Relaxed structures from a DFT study of randomly placed P atoms on Si sites in NiSi (Pnma); 3.1 per 100 lattice sites, or 6% of the Si sites

They can include metastable forms, forms that only their symmetry keeps from distorting, and reference structures, such as a clean host or a free molecule. Many lattices were held, and may come from another functional. Learned potentials proposed many of the starting structures, and made any amorphous part.

A periodic cell (96 Ni, 6 P and 90 Si atoms), relaxed in PBEsol with the lattice free:
192
Lattice="0.0022 6.6477 -11.077 -10.2655 -6.6428 -5.5336 -10.266 6.6411 5.5365" pbc="T T T"
Ni -10.304 -0.819 -14.873
Si -11.922 0.836 -14.297
Si -13.742 2.498 -13.375
Si -8.624 2.504 -13.363
Ni -10.212 0.844 -12.807
Ni -15.344 4.156 -12.814
Ni -10.215 4.164 -12.802
Ni -5.095 4.167 -12.79
Ni -12.789 0.84 -12.102
Ni -7.634 0.827 -12.13
Ni -12.773 4.166 -12.112
Ni -7.649 4.155 -12.098
Si -16.307 5.817 -11.561
Si -6.069 5.845 -11.556
Si -11.182 -0.827 -11.545
Si -11.177 2.5 -11.535
Si -6.05 2.509 -11.51
Si -11.176 5.832 -11.544
Si -9.343 -2.493 -10.613
Si -14.487 0.843 -10.598
Si -9.346 0.821 -10.627
Si -14.471 4.164 -10.614
Si -9.337 4.188 -10.604
Si -4.227 4.175 -10.588
Ni -12.878 -0.825 -10.038
Ni -7.745 -0.831 -10.032
Ni -12.876 2.501 -10.038
Ni -7.757 2.485 -10.016
Ni -17.975 5.822 -9.996
Ni -12.88 5.822 -10.038
Ni -2.62 5.824 -10.034
Ni -7.731 5.885 -10.013
Ni -10.314 -4.154 -9.347
Ni -10.306 -0.829 -9.344
Ni -15.466 2.512 -9.333
Ni -10.284 2.499 -9.337
Ni -5.185 2.498 -9.332
Ni -15.479 5.812 -9.33
Ni -10.307 5.835 -9.337
Ni -5.202 5.859 -9.335
Si -11.906 -2.487 -8.772
Si -11.909 0.833 -8.775
Si -6.764 0.818 -8.78
Si -11.914 4.162 -8.772
Si -6.771 4.168 -8.794
Si -1.652 4.162 -8.772
Si -11.927 7.488 -8.766
P -17.038 4.155 -8.737
P -17.018 7.491 -8.749
P -6.77 7.486 -8.727
P -8.63 2.496 -7.88
Si -13.743 -0.833 -7.838
Si -8.612 -0.84 -7.826
Si -13.746 2.488 -7.843
Si -3.478 2.494 -7.834
Si -18.909 5.815 -7.815
Si -13.751 5.817 -7.839
Si -8.629 5.821 -7.811
Si -3.488 5.818 -7.835
Si -13.756 9.148 -7.819
Si -8.625 9.157 -7.831
Ni -10.209 -2.502 -7.267
Ni -15.352 0.821 -7.274
Ni -5.086 0.833 -7.266
Ni -10.197 0.852 -7.277
Ni -10.201 4.131 -7.28
Ni -15.374 4.153 -7.28
Ni -5.093 4.151 -7.271
Ni -15.377 7.488 -7.279
Ni -10.211 7.491 -7.266
Ni -5.113 7.478 -7.269
Ni -10.218 10.809 -7.263
Ni -12.778 -2.493 -6.572
Ni -7.643 -2.508 -6.562
Ni -12.777 0.83 -6.574
Ni -7.674 0.898 -6.599
Ni -7.671 4.099 -6.6
Ni -17.904 4.161 -6.591
Ni -12.781 4.151 -6.576
Ni -2.517 4.16 -6.576
Ni -12.787 7.479 -6.571
Ni -7.639 7.494 -6.581
Ni -12.79 10.807 -6.558
Ni -7.647 10.809 -6.579
Si -11.179 -4.157 -6.004
Si -11.173 -0.831 -6.017
Si -6.089 -0.803 -6.031
Si -16.305 2.48 -5.994
Si -11.188 2.491 -5.988
Si -6.031 2.494 -5.978
Si -16.296 5.814 -5.971
Si -11.175 5.815 -6.019
Si -6.064 5.791 -5.997
Si -11.185 9.144 -6
Si -6.04 9.157 -5.996
Si -11.186 12.463 -5.997
Si -9.35 -5.827 -5.081
Si -14.482 -2.501 -5.063
Si -9.333 -2.514 -5.061
Si -14.477 0.822 -5.075
Si -9.363 0.823 -5.077
Si -4.213 0.833 -5.061
Si -14.478 4.146 -5.078
Si -9.364 4.158 -5.079
Si -4.211 4.158 -5.071
Si -14.48 7.479 -5.062
Si -9.321 7.494 -5.063
Si -9.347 10.819 -5.075
Ni -12.878 -4.154 -4.501
Ni -7.721 -4.198 -4.473
Ni -12.873 -0.839 -4.508
Ni -7.751 -0.817 -4.508
Ni -18.009 2.493 -4.501
Ni -12.88 2.489 -4.501
Ni -7.755 2.486 -4.476
Ni -2.612 2.496 -4.506
Ni -12.872 5.811 -4.509
Ni -7.756 5.79 -4.505
Ni -12.884 9.142 -4.5
Ni -7.729 9.19 -4.479
Ni -10.304 -4.169 -3.801
Ni -5.162 -0.894 -3.839
Ni -15.447 -0.832 -3.814
Ni -10.308 -0.84 -3.81
Ni -15.446 2.489 -3.806
Ni -10.294 2.493 -3.79
Ni -5.18 2.5 -3.799
Ni -15.438 5.8 -3.799
Ni -10.308 5.822 -3.809
Ni -5.178 5.816 -3.807
Ni -10.305 9.147 -3.808
Si -6.745 0.807 -3.26
Si -1.652 0.817 -3.259
Si -11.906 -2.497 -3.238
Si -6.809 -2.478 -3.219
Si -17.046 0.824 -3.243
Si -11.913 0.82 -3.241
Si -17.041 4.145 -3.226
Si -11.913 4.156 -3.229
Si -6.767 4.157 -3.242
Si -11.913 7.481 -3.241
Si -6.792 7.464 -3.243
Si -13.748 -0.833 -2.312
Si -8.615 -0.828 -2.295
Si -3.485 -0.835 -2.298
Si -18.884 2.479 -2.306
Si -13.739 2.479 -2.32
P -8.63 2.49 -2.345
Si -3.47 2.494 -2.311
Si -13.735 5.82 -2.314
Si -8.614 5.811 -2.288
Si -8.629 9.127 -2.291
Ni -15.346 0.832 -1.738
Ni -5.079 0.83 -1.748
Ni -10.204 0.853 -1.741
Ni -10.2 4.124 -1.733
Ni -5.085 4.145 -1.731
Ni -15.346 4.153 -1.709
Ni -10.222 7.467 -1.734
Ni -10.215 10.789 -1.739
Ni -7.67 0.891 -1.071
Ni -7.666 4.082 -1.053
Ni -17.922 0.81 -1.044
Ni -12.783 0.827 -1.036
Ni -2.511 0.829 -1.05
Ni -12.812 4.141 -1.024
Ni -12.782 7.467 -1.036
Ni -7.647 7.484 -1.041
Si -16.33 2.471 -0.488
Si -6.021 2.484 -0.457
Si -11.18 5.796 -0.474
Si -6.068 5.795 -0.484
Si -11.185 9.132 -0.472
Si -11.199 2.49 -0.442
Si -4.2 0.831 0.447
P -14.478 4.138 0.43
Si -14.487 0.814 0.464
Si -9.371 0.841 0.457
Si -9.335 4.126 0.483
Si -9.349 7.47 0.462
Ni -12.917 2.505 1.041
Ni -12.899 5.777 1.026
Ni -7.751 5.807 1.017
Ni -7.724 2.436 1.066
Ni -15.448 2.528 1.716
Ni -10.321 2.489 1.746
Ni -5.195 2.464 1.741
Ni -10.318 5.795 1.722
Si -11.917 4.146 2.327
Si -6.781 4.158 2.292
Si -8.618 5.805 3.216
Ni -10.222 7.459 3.794

A periodic cell (96 Ni, 6 P and 90 Si atoms), relaxed in PBEsol with the lattice free:
192
Lattice="0.0006 0.001 -11.0429 -10.2216 -10.0311 0.0014 -10.2197 10.0293 -0.0003" pbc="T T T"
Si -14.435 -5.863 -10.577
Si -9.302 -5.853 -10.565
Si -14.419 -2.527 -10.589
Si -9.306 -2.505 -10.556
Si -4.196 -2.507 -10.573
Si -19.513 0.83 -10.565
Si -9.308 0.842 -10.569
Si -4.188 0.838 -10.568
Si -14.412 0.857 -10.573
Si -14.418 4.185 -10.561
Si -9.3 4.177 -10.569
Si -9.305 7.521 -10.55
Ni -7.709 -7.531 -10.02
Ni -12.831 -4.189 -9.979
Ni -7.712 -4.172 -10.01
Ni -17.897 -0.841 -10.01
Ni -12.838 -0.844 -9.995
Ni -7.715 -0.828 -10.011
Ni -2.606 -0.839 -10.011
Ni -12.825 2.514 -10.011
Ni -7.71 2.502 -10.007
Ni -2.599 2.518 -10.008
Ni -12.823 5.852 -10.011
Ni -7.705 5.853 -10.013
Ni -10.261 -7.533 -9.319
Ni -15.358 -4.174 -9.306
Ni -10.266 -4.189 -9.304
Ni -5.159 -4.17 -9.311
Ni -15.357 -0.842 -9.32
Ni -10.274 -0.825 -9.311
Ni -5.153 -0.836 -9.318
Ni -15.382 2.501 -9.314
Ni -10.268 2.515 -9.316
Ni -5.153 2.504 -9.309
Ni -10.268 5.842 -9.316
Ni -10.266 9.203 -9.313
Si -11.836 -5.867 -8.757
Si -6.751 -5.849 -8.76
Si -11.83 -2.51 -8.782
Si -6.748 -2.497 -8.757
Si -11.852 0.848 -8.778
Si -6.747 0.834 -8.754
Si -1.65 0.837 -8.762
Si -11.866 4.182 -8.754
Si -6.748 4.176 -8.756
Si -11.855 7.521 -8.761
Si -16.98 -2.524 -8.731
Si -16.977 0.842 -8.738
Si -8.572 -7.527 -7.821
P -13.702 -4.18 -7.833
Si -8.56 -4.165 -7.819
Si -18.798 -0.837 -7.81
P -13.704 -0.835 -7.849
Si -8.578 -0.834 -7.805
Si -3.466 -0.844 -7.81
Si -13.686 2.518 -7.798
Si -8.58 2.503 -7.805
Si -3.462 2.496 -7.795
Si -8.579 5.844 -7.802
Si -13.689 5.857 -7.804
Ni -10.177 -9.181 -7.255
Ni -15.261 0.809 -7.259
Ni -10.183 0.826 -7.251
Ni -5.041 4.2 -7.252
Ni -10.166 7.518 -7.252
Ni -10.166 -5.834 -7.221
Ni -15.257 -2.506 -7.247
Ni -10.179 -2.514 -7.247
Ni -5.059 -2.502 -7.247
Ni -5.057 0.826 -7.248
Ni -15.288 4.185 -7.246
Ni -10.175 4.169 -7.246
Ni -12.741 -5.801 -6.571
Ni -12.771 -2.496 -6.594
Ni -17.842 0.834 -6.555
Ni -12.743 0.78 -6.586
Ni -7.615 0.837 -6.553
Ni -2.505 0.818 -6.551
Ni -7.615 4.175 -6.552
Ni -12.72 7.522 -6.55
Ni -7.638 -5.857 -6.541
Ni -17.832 -2.503 -6.538
Ni -7.621 -2.502 -6.549
Ni -12.725 4.188 -6.55
Si -11.172 -7.512 -6.025
Si -6.027 -4.171 -5.994
Si -11.152 -4.149 -5.99
Si -11.125 -0.851 -5.986
Si -16.257 -0.839 -5.991
Si -6.023 -0.836 -5.991
Si -0.905 -0.839 -6.004
Si -16.235 2.495 -6.018
Si -11.156 2.489 -6.008
Si -6.013 2.511 -6.007
Si -11.128 5.848 -5.996
Si -6.032 5.853 -5.983
P -9.277 -5.858 -5.072
Si -19.568 0.848 -5.075
Si -14.409 0.831 -5.053
Si -9.304 7.52 -5.052
Si -14.421 -5.849 -5.033
Si -14.433 -2.503 -5.014
Si -9.31 -2.501 -5.031
Si -4.191 -2.506 -5.041
Si -9.309 0.838 -5.049
Si -4.191 0.833 -5.042
Si -14.422 4.178 -5.043
Si -9.312 4.169 -5.045
Ni -7.71 -7.553 -4.47
Ni -12.828 -4.174 -4.477
Ni -7.734 -4.195 -4.492
Ni -12.826 -0.849 -4.491
Ni -7.716 -0.83 -4.489
Ni -2.588 -0.832 -4.485
Ni -12.835 2.497 -4.492
Ni -7.712 2.503 -4.495
Ni -2.598 2.524 -4.494
Ni -12.819 5.848 -4.488
Ni -7.723 5.845 -4.482
Ni -17.931 -0.775 -4.442
Ni -10.243 -7.463 -3.817
Ni -15.386 -4.184 -3.778
Ni -10.251 -4.238 -3.812
Ni -5.162 -4.177 -3.792
Ni -15.409 -0.813 -3.789
Ni -10.273 -0.83 -3.789
Ni -5.157 -0.839 -3.791
Ni -15.394 2.49 -3.788
Ni -10.277 2.501 -3.796
Ni -5.157 2.505 -3.796
Ni -10.26 5.848 -3.789
Ni -10.246 9.194 -3.789
Si -16.976 -2.519 -3.262
Si -11.889 -5.846 -3.206
Si -6.746 -5.841 -3.224
Si -11.841 -2.524 -3.238
Si -6.76 -2.51 -3.243
Si -11.868 0.833 -3.234
Si -6.751 0.834 -3.237
P -16.939 0.868 -3.232
Si -1.623 0.861 -3.249
Si -11.862 4.173 -3.24
Si -6.755 4.168 -3.234
Si -11.86 7.517 -3.237
Si -13.712 -4.163 -2.265
Si -8.576 -4.177 -2.271
P -18.854 -0.865 -2.307
Si -13.669 -0.842 -2.31
Si -8.584 -0.836 -2.285
Si -3.46 -0.834 -2.29
Si -13.702 2.495 -2.274
Si -8.583 2.498 -2.29
Si -3.468 2.501 -2.281
Si -8.565 5.844 -2.266
Si -13.686 5.856 -2.286
Si -8.586 -7.506 -2.249
Ni -10.142 -9.207 -1.743
Ni -10.181 -5.838 -1.712
Ni -10.173 -2.519 -1.722
Ni -5.063 -2.504 -1.733
Ni -15.315 -2.447 -1.712
Ni -15.331 0.785 -1.715
Ni -10.176 0.833 -1.726
Ni -5.059 0.829 -1.732
Ni -15.275 4.186 -1.726
Ni -10.172 4.178 -1.73
Ni -5.062 4.167 -1.728
Ni -10.154 7.532 -1.729
Ni -17.837 0.768 -1.079
Ni -12.735 -5.847 -1.022
Ni -7.607 -5.845 -1.025
Ni -12.73 -2.504 -1.028
Ni -7.622 -2.501 -1.031
Ni -17.837 -2.447 -1.043
Ni -12.736 0.824 -1.031
Ni -7.617 0.832 -1.033
Ni -2.495 0.833 -1.036
Ni -12.73 4.178 -1.037
Ni -7.613 4.16 -1.031
Ni -12.72 7.526 -1.033
Si -11.129 -7.53 -0.482
Si -11.143 -4.177 -0.456
Si -6.02 -4.169 -0.473
Si -11.136 -0.839 -0.47
Si -6.024 -0.836 -0.477
Si -0.913 -0.834 -0.462
Si -16.244 2.515 -0.477
Si -11.137 2.507 -0.48
Si -6.022 2.493 -0.473
Si -11.131 5.852 -0.48
Si -6.036 5.85 -0.498
P -16.232 -0.841 -0.409

A periodic cell (96 Ni, 6 P and 90 Si atoms), relaxed in PBEsol with the lattice free:
192
Lattice="5.0899 0.0022 -11.0026 10.1782 6.7259 5.4992 5.0934 -13.4621 0.0043" pbc="T T T"
Si 5.999 -2.531 -10.514
Ni 7.59 -7.573 -9.977
Ni 7.6 -4.211 -9.976
Ni 7.572 -0.84 -9.969
Ni 10.153 -10.867 -9.295
Ni 10.149 -7.635 -9.297
Ni 10.131 -4.201 -9.282
Ni 5.031 -0.846 -9.28
Si 13.644 -9.257 -8.704
Si 8.513 -9.249 -8.706
Si 8.563 -5.901 -8.744
Si 8.546 -2.521 -8.734
Si 8.534 0.853 -8.741
Si 11.828 -10.93 -7.759
Si 6.731 -7.552 -7.783
Si 11.819 -7.587 -7.751
Si 6.742 -4.206 -7.765
Si 11.815 -4.209 -7.77
Si 6.727 -0.838 -7.772
Si 11.821 -0.844 -7.753
Ni 10.219 -9.264 -7.21
Ni 15.346 -9.286 -7.216
Ni 10.235 -5.903 -7.232
Ni 15.31 -5.889 -7.225
Ni 5.142 -2.519 -7.225
Ni 10.23 -2.52 -7.218
Ni 5.136 0.851 -7.233
Ni 10.239 0.869 -7.227
Ni 12.755 0.902 -6.552
Ni 12.786 -9.26 -6.504
Ni 7.657 -9.248 -6.508
Ni 7.688 -5.888 -6.522
Ni 12.78 -5.896 -6.53
Ni 7.693 -2.514 -6.527
Ni 12.773 -2.533 -6.521
Ni 7.685 0.846 -6.528
Ni 12.757 4.154 -6.548
Si 9.253 -10.953 -5.982
Si 9.274 -7.571 -5.973
Si 14.372 -7.581 -5.983
Si 9.274 -4.208 -5.986
Si 14.361 -4.204 -5.98
Si 4.21 -0.837 -5.963
Si 9.278 -0.83 -5.986
Si 14.34 -0.826 -5.995
Si 9.263 2.518 -5.953
Si 14.383 2.52 -5.955
Si 14.343 5.875 -5.993
P 6.004 -9.257 -5.064
Si 11.071 -9.269 -5.029
Si 5.993 -5.885 -5.006
Si 11.084 -5.888 -5.037
Si 16.169 -5.876 -5.034
Si 5.994 -2.535 -5.035
Si 11.087 -2.53 -5.01
Si 16.167 -2.519 -5.022
Si 11.087 0.848 -5.007
Si 16.186 0.834 -5.026
Si 5.99 0.861 -5.03
Si 11.081 4.188 -5.02
Ni 7.568 -10.928 -4.478
Ni 7.57 -7.598 -4.475
Ni 12.68 -7.579 -4.456
Ni 17.763 -7.579 -4.458
Ni 7.586 -4.202 -4.469
Ni 12.677 -4.222 -4.465
Ni 17.766 -4.205 -4.47
Ni 2.506 -0.841 -4.46
Ni 7.584 -0.84 -4.461
Ni 12.668 -0.835 -4.478
Ni 7.573 2.525 -4.455
Ni 12.677 2.527 -4.458
Ni 10.13 -10.936 -3.761
Ni 5.058 -7.637 -3.799
Ni 10.149 -7.575 -3.765
Ni 15.249 -7.573 -3.767
Ni 5.041 -4.198 -3.772
Ni 10.136 -4.224 -3.775
Ni 15.225 -4.199 -3.771
Ni 5.069 -0.836 -3.766
Ni 10.128 -0.838 -3.778
Ni 15.212 -0.84 -3.781
Ni 10.135 2.525 -3.757
Ni 15.232 2.506 -3.766
Si 18.758 -5.871 -3.262
Si 8.55 -9.262 -3.212
Si 13.65 -9.264 -3.235
Si 8.535 -5.895 -3.238
Si 13.654 -5.885 -3.24
Si 3.456 -2.524 -3.223
Si 8.565 -2.535 -3.248
Si 13.632 -2.524 -3.234
Si 3.45 0.848 -3.229
Si 8.556 0.849 -3.241
Si 13.628 0.839 -3.221
Si 13.649 4.193 -3.239
Si 6.733 -10.949 -2.27
Si 6.743 -7.575 -2.276
P 11.81 -7.57 -2.32
P 16.902 -7.579 -2.308
Si 6.731 -4.212 -2.256
Si 11.823 -4.212 -2.256
Si 16.921 -4.223 -2.272
Si 1.645 -0.845 -2.256
P 6.724 -0.842 -2.314
Si 11.818 -0.839 -2.265
Si 6.734 2.525 -2.243
Si 11.823 2.522 -2.25
Ni 5.143 -9.259 -1.697
Ni 10.25 -9.229 -1.72
Ni 5.148 -5.909 -1.726
Ni 10.237 -5.915 -1.725
Ni 15.338 -5.921 -1.721
Ni 5.162 -2.496 -1.724
Ni 10.228 -2.522 -1.724
Ni 15.322 -2.531 -1.705
Ni 5.154 0.816 -1.728
Ni 10.22 0.838 -1.714
Ni 15.322 0.837 -1.714
Ni 10.238 4.232 -1.72
Ni 17.85 -5.95 -1.052
Ni 7.669 -2.468 -1.052
Ni 7.672 -9.261 -1.007
Ni 12.764 -9.184 -1.044
Ni 12.753 -5.961 -1.046
Ni 7.685 -5.902 -1.021
Ni 2.601 -2.53 -1.021
Ni 12.783 -2.526 -1.028
Ni 2.593 0.845 -1.018
Ni 7.671 0.781 -1.048
Ni 12.772 0.842 -1.018
Ni 12.756 4.263 -1.045
Si 9.293 -10.941 -0.49
Si 4.167 -7.563 -0.491
Si 9.264 -7.571 -0.455
Si 4.204 -4.202 -0.493
Si 9.259 -4.203 -0.503
Si 14.334 -4.245 -0.517
Si 4.169 -0.842 -0.46
Si 9.297 -0.846 -0.454
Si 14.349 -0.836 -0.493
Si 9.239 2.533 -0.509
Si 14.349 2.534 -0.491
Si 14.382 -7.572 -0.428
P 6.008 -9.256 0.438
Si 5.992 -12.619 0.501
Si 11.08 -9.238 0.481
Si 5.995 -5.893 0.495
Si 11.078 -5.896 0.496
Si 16.179 -5.902 0.505
Si 5.997 -2.511 0.498
Si 11.092 -2.533 0.478
Si 5.99 0.824 0.474
Si 11.085 0.837 0.487
Si 11.085 4.206 0.497
Ni 7.583 -10.913 1.024
Ni 7.563 -7.606 1.035
Ni 7.582 -4.202 1.016
Ni 12.68 -4.219 1.018
Ni 12.684 -0.856 1.031
Ni 7.586 -0.838 1.042
Ni 7.58 2.523 1.029
Ni 12.671 2.527 1.021
Ni 12.671 -7.574 1.054
Ni 10.124 -7.576 1.745
Ni 10.122 -4.205 1.716
Ni 15.235 -4.155 1.692
Ni 10.14 -0.854 1.733
Ni 5.034 -0.831 1.741
Ni 5.067 2.525 1.726
Ni 10.118 2.52 1.714
Ni 15.223 -7.574 1.753
Si 13.654 0.827 2.249
Si 8.53 -5.897 2.258
Si 13.647 -5.877 2.272
Si 8.536 -2.527 2.274
Si 13.61 -2.536 2.294
Si 8.558 0.831 2.257
Si 8.551 4.208 2.261
Si 11.807 -4.214 3.233
Si 11.825 -0.837 3.24
P 6.716 2.522 3.19
Si 11.815 2.526 3.221
Si 11.822 -7.569 3.251
Ni 15.322 -5.886 3.787
Ni 10.226 -2.521 3.782
Ni 10.227 0.846 3.776
Ni 10.22 4.193 3.782
Ni 12.777 -5.891 4.481
Ni 12.772 -2.53 4.482
Ni 12.782 0.855 4.462
Si 14.349 -4.219 5.017
